Relaxed crystal structures

BiScS3 (Pnma), relaxed in r2SCAN+rVV10:
{"group": "Pnma", "cell": {"a": 7.116, "b": 9.59, "c": 6.518}, "sites": [["Bi", "4c", 0.056, 0.25, 0.9799], ["Sc", "4b", 0, 0, 0.5], ["S", "4c", 0.4555, 0.25, 0.1322], ["S", "8d", 0.3145, 0.0608, 0.6742]]}

BiInS3 (Pnma), relaxed in r2SCAN+rVV10:
{"group": "Pnma", "cell": {"a": 7.328, "b": 9.526, "c": 6.538}, "sites": [["Bi", "4c", 0.0583, 0.25, 0.9782], ["In", "4b", 0, 0, 0.5], ["S", "4c", 0.4407, 0.25, 0.1429], ["S", "8d", 0.3204, 0.0595, 0.668]]}

LuBiS3 (Pnma), relaxed in r2SCAN+rVV10:
{"group": "Pnma", "cell": {"a": 7.31, "b": 9.805, "c": 6.648}, "sites": [["Bi", "4c", 0.0475, 0.25, 0.9814], ["Lu", "4b", 0, 0, 0.5], ["S", "4c", 0.4438, 0.25, 0.1435], ["S", "8d", 0.318, 0.065, 0.6683]]}

YBiS3 (Pnma), relaxed in r2SCAN+rVV10:
{"group": "Pnma", "cell": {"a": 7.444, "b": 9.943, "c": 6.748}, "sites": [["Bi", "4c", 0.0421, 0.25, 0.9829], ["Y", "4b", 0, 0, 0.5], ["S", "4c", 0.4358, 0.25, 0.1512], ["S", "8d", 0.3206, 0.0677, 0.6647]]}

KBiS2 (R-3m), relaxed in rev-vdW-DF2:
{"group": "R-3m", "cell": {"a": 4.118, "c": 22.018}, "sites": [["K", "3a", 0, 0, 0], ["Bi", "3b", 0, 0, 0.5], ["S", "6c", 0, 0, 0.2388]]}

BiFeS3 (Pcca), relaxed in r2SCAN+rVV10:
{"group": "Pcca", "cell": {"a": 6.678, "b": 6.112, "c": 11.69}, "sites": [["Bi", "4e", 0.25, 0.5, 0.6052], ["Fe", "4d", 0.25, 0, 0.3446], ["S", "4c", 0, 0.1679, 0.25], ["S", "8f", 0.0894, 0.7386, 0.4406]]}

BiGaS3 (Pcca), relaxed in r2SCAN+rVV10:
{"group": "Pcca", "cell": {"a": 6.687, "b": 6.152, "c": 11.794}, "sites": [["Bi", "4e", 0.25, 0.5, 0.6046], ["Ga", "4d", 0.25, 0, 0.3457], ["S", "4c", 0, 0.182, 0.25], ["S", "8f", 0.0837, 0.742, 0.444]]}

Bi3ScS6 (P21/c), relaxed in r2SCAN+rVV10:
{"group": "P2_1/n", "cell": {"a": 6.655, "b": 7.369, "c": 9.815, "beta": 89.45}, "sites": [["Bi", "4e", 0.9806, 0.0476, 0.2481], ["Sc", "2b", 0.5, 0, 0], ["Bi", "2c", 0, 0.5, 0], ["S", "4e", 0.1486, 0.4361, 0.2607], ["S", "4e", 0.6525, 0.3088, 0.0684], ["S", "4e", 0.6783, 0.3299, 0.4369]]}

YBiS3 (Pnma), relaxed in r2SCAN+rVV10:
{"group": "Pnma", "cell": {"a": 10.858, "b": 3.981, "c": 10.68}, "sites": [["Y", "4c", 0.4916, 0.25, 0.1733], ["Bi", "4c", 0.6764, 0.75, 0.4686], ["S", "4c", 0.6139, 0.75, 0.06], ["S", "4c", 0.7259, 0.25, 0.3018], ["S", "4c", 0.4547, 0.75, 0.3621]]}

Bi2HfS5 (Pnma), relaxed in r2SCAN+rVV10:
{"group": "Pnma", "cell": {"a": 11.604, "b": 7.954, "c": 7.501}, "sites": [["Bi", "8d", 0.1796, 0.9898, -0.0063], ["Hf", "4c", 0.0029, 0.25, 0.5797], ["S", "8d", 0.4159, 0.0355, 0.1585], ["S", "4c", 0.1807, 0.25, 0.3499], ["S", "4c", 0.5028, 0.25, 0.5644], ["S", "4c", 0.2914, 0.25, 0.8189]]}

ErBiS3 (Pnma), relaxed in r2SCAN+rVV10:
{"group": "Pnma", "cell": {"a": 7.375, "b": 9.874, "c": 6.695}, "sites": [["Bi", "4c", 0.0451, 0.25, 0.982], ["Er", "4b", 0, 0, 0.5], ["S", "4c", 0.4403, 0.25, 0.1473], ["S", "8d", 0.3194, 0.0665, 0.6664]]}

ErBiS3 (Pnma), relaxed in r2SCAN+rVV10:
{"group": "Pnma", "cell": {"a": 10.792, "b": 3.958, "c": 10.593}, "sites": [["Er", "4c", 0.4919, 0.25, 0.1734], ["Bi", "4c", 0.6777, 0.75, 0.4692], ["S", "4c", 0.6123, 0.75, 0.0597], ["S", "4c", 0.7272, 0.25, 0.3004], ["S", "4c", 0.4553, 0.75, 0.3601]]}
